Relaxed structures: Bi(0001) on V-ended V2AlC(0001) (211 MAX structure)

The metal film is strained to fit the substrate, and the learned potential PET-MAD placed it. DFT then relaxed the substrate's upper half and the film's two nearest planes, with the rest of the film rigid.

The strained film alone (42 Bi atoms), relaxed in r2SCAN+rVV10:
42
Lattice="11.5199 0 0 -5.76 9.9765 0 0 0 34.4794" pbc="T T F"
Bi 7.219 0.81 18.941
Bi -0.186 2.231 18.944
Bi 3.931 3.663 18.945
Bi 8.045 5.085 18.945
Bi 0.635 6.51 18.946
Bi 4.749 7.934 18.945
Bi -2.655 9.365 18.946
Bi 4.753 1.288 20.623
Bi 8.865 2.708 20.622
Bi 1.459 4.137 20.626
Bi 5.573 5.562 20.626
Bi -1.832 6.985 20.625
Bi 2.281 8.412 20.622
Bi -5.122 9.837 20.625
Bi 9.689 0.336 23.288
Bi 2.284 1.762 23.288
Bi 6.398 3.187 23.288
Bi -1.008 4.612 23.288
Bi 3.107 6.037 23.288
Bi -4.299 7.463 23.288
Bi -0.185 8.888 23.288
Bi 7.221 0.811 24.901
Bi -0.185 2.237 24.901
Bi 3.929 3.662 24.901
Bi 8.044 5.087 24.901
Bi 0.638 6.512 24.901
Bi 4.752 7.938 24.901
Bi -2.653 9.363 24.901
Bi 4.752 1.287 27.299
Bi 8.866 2.712 27.299
Bi 1.461 4.137 27.299
Bi 5.575 5.562 27.299
Bi -1.831 6.987 27.299
Bi 2.284 8.413 27.299
Bi -5.122 9.838 27.299
Bi 9.689 0.336 28.912
Bi 2.284 1.762 28.912
Bi 6.398 3.187 28.912
Bi -1.008 4.612 28.912
Bi 3.107 6.037 28.912
Bi -4.299 7.463 28.912
Bi -0.185 8.888 28.912

The substrate's slab alone (32 Al, 32 C and 64 V atoms), relaxed in r2SCAN+rVV10:
128
Lattice="11.5199 0 0 -5.76 9.9765 0 0 0 34.4794" pbc="T T F"
Al 0.001 1.662 5.5
Al 2.881 1.662 5.5
Al 5.761 1.662 5.5
Al 8.641 1.662 5.5
Al -1.439 4.156 5.5
Al 1.441 4.156 5.5
Al 4.321 4.156 5.5
Al 7.201 4.156 5.5
Al -2.879 6.65 5.5
Al 0.001 6.65 5.5
Al 2.881 6.65 5.5
Al 5.761 6.65 5.5
Al -4.319 9.144 5.5
Al -1.439 9.144 5.5
Al 1.441 9.144 5.5
Al 4.321 9.144 5.5
V 1.44 0.832 7.651
V 4.32 0.832 7.651
V 7.199 0.832 7.651
V 10.08 0.832 7.651
V 0 3.326 7.651
V 2.88 3.326 7.651
V 5.76 3.326 7.651
V 8.639 3.326 7.651
V -1.44 5.82 7.651
V 1.44 5.82 7.651
V 4.32 5.82 7.651
V 7.2 5.82 7.651
V -2.88 8.314 7.651
V 0 8.314 7.651
V 2.88 8.314 7.651
V 5.76 8.314 7.651
C 0 0 8.779
C 2.88 0 8.779
C 5.76 0 8.779
C 8.64 0 8.779
C -1.44 2.494 8.779
C 1.44 2.494 8.779
C 4.32 2.494 8.779
C 7.2 2.494 8.779
C -2.88 4.988 8.779
C 0 4.988 8.779
C 2.88 4.988 8.779
C 5.76 4.988 8.779
C -4.32 7.482 8.779
C -1.44 7.482 8.779
C 1.44 7.482 8.779
C 4.32 7.482 8.779
V 0 1.663 9.905
V 2.88 1.663 9.905
V 5.76 1.663 9.905
V 8.64 1.663 9.905
V -1.44 4.157 9.905
V 1.44 4.157 9.905
V 4.32 4.157 9.905
V 7.2 4.157 9.905
V -2.88 6.651 9.905
V 0 6.651 9.905
V 2.88 6.651 9.905
V 5.76 6.651 9.905
V -4.32 9.145 9.905
V -1.44 9.145 9.905
V 1.44 9.145 9.905
V 4.32 9.145 9.905
Al 1.44 0.831 12.056
Al 4.32 0.831 12.056
Al 7.2 0.831 12.056
Al 10.08 0.831 12.056
Al 0 3.325 12.056
Al 2.88 3.325 12.056
Al 5.76 3.325 12.056
Al 8.64 3.325 12.056
Al -1.44 5.82 12.056
Al 1.44 5.82 12.056
Al 4.32 5.82 12.056
Al 7.2 5.82 12.056
Al -2.88 8.314 12.056
Al 0 8.314 12.056
Al 2.88 8.314 12.056
Al 5.76 8.314 12.056
V -0.002 1.661 14.214
V 2.878 1.661 14.214
V 5.758 1.661 14.214
V 8.638 1.661 14.214
V -1.442 4.155 14.214
V 1.438 4.155 14.214
V 4.318 4.155 14.214
V 7.198 4.155 14.214
V -2.882 6.649 14.214
V -0.002 6.649 14.214
V 2.878 6.649 14.214
V 5.758 6.649 14.214
V -4.322 9.144 14.214
V -1.442 9.144 14.214
V 1.438 9.144 14.214
V 4.318 9.144 14.214
C 1.438 2.492 15.363
C 4.318 2.492 15.363
C 7.198 2.492 15.363
C 10.078 2.492 15.363
C -0.002 4.986 15.363
C 2.878 4.986 15.363
C 5.758 4.986 15.363
C 8.638 4.986 15.363
C -1.442 7.48 15.363
C 1.438 7.48 15.363
C 4.318 7.48 15.363
C 7.198 7.48 15.363
C -2.882 9.974 15.363
C -0.002 9.974 15.363
C 2.878 9.974 15.363
C 5.758 9.974 15.363
V 1.438 0.829 16.409
V 4.318 0.829 16.409
V 7.197 0.829 16.409
V 10.078 0.829 16.409
V -0.002 3.323 16.409
V 2.878 3.323 16.409
V 5.758 3.323 16.409
V 8.637 3.323 16.409
V -1.442 5.817 16.409
V 1.438 5.817 16.409
V 4.318 5.817 16.409
V 7.197 5.817 16.409
V -2.882 8.311 16.409
V -0.002 8.311 16.409
V 2.878 8.311 16.409
V 5.758 8.311 16.409

The strained film alone (42 Bi atoms), relaxed in r2SCAN+rVV10:
42
Lattice="11.5199 0 0 -5.76 9.9765 0 0 0 34.4794" pbc="T T F"
Bi 7.206 0.809 18.283
Bi -0.2 2.234 18.283
Bi 3.914 3.659 18.283
Bi 8.029 5.084 18.283
Bi 0.623 6.51 18.283
Bi 4.737 7.935 18.283
Bi -2.668 9.36 18.283
Bi 4.737 1.284 19.967
Bi 8.851 2.709 19.967
Bi 1.445 4.135 19.967
Bi 5.56 5.56 19.967
Bi -1.846 6.985 19.967
Bi 2.268 8.41 19.967
Bi -5.137 9.835 19.967
Bi 9.684 0.335 22.72
Bi 2.278 1.76 22.72
Bi 6.392 3.186 22.72
Bi -1.013 4.611 22.72
Bi 3.101 6.036 22.72
Bi -4.305 7.461 22.72
Bi -0.19 8.886 22.72
Bi 7.215 0.81 24.332
Bi -0.19 2.235 24.332
Bi 3.924 3.661 24.332
Bi 8.038 5.086 24.332
Bi 0.632 6.511 24.332
Bi 4.747 7.936 24.332
Bi -2.659 9.361 24.332
Bi 4.747 1.285 26.731
Bi 8.861 2.71 26.731
Bi 1.455 4.136 26.731
Bi 5.57 5.561 26.731
Bi -1.836 6.986 26.731
Bi 2.278 8.411 26.731
Bi -5.128 9.836 26.731
Bi 9.684 0.335 28.344
Bi 2.278 1.76 28.344
Bi 6.392 3.186 28.344
Bi -1.013 4.611 28.344
Bi 3.101 6.036 28.344
Bi -4.305 7.461 28.344
Bi -0.19 8.886 28.344
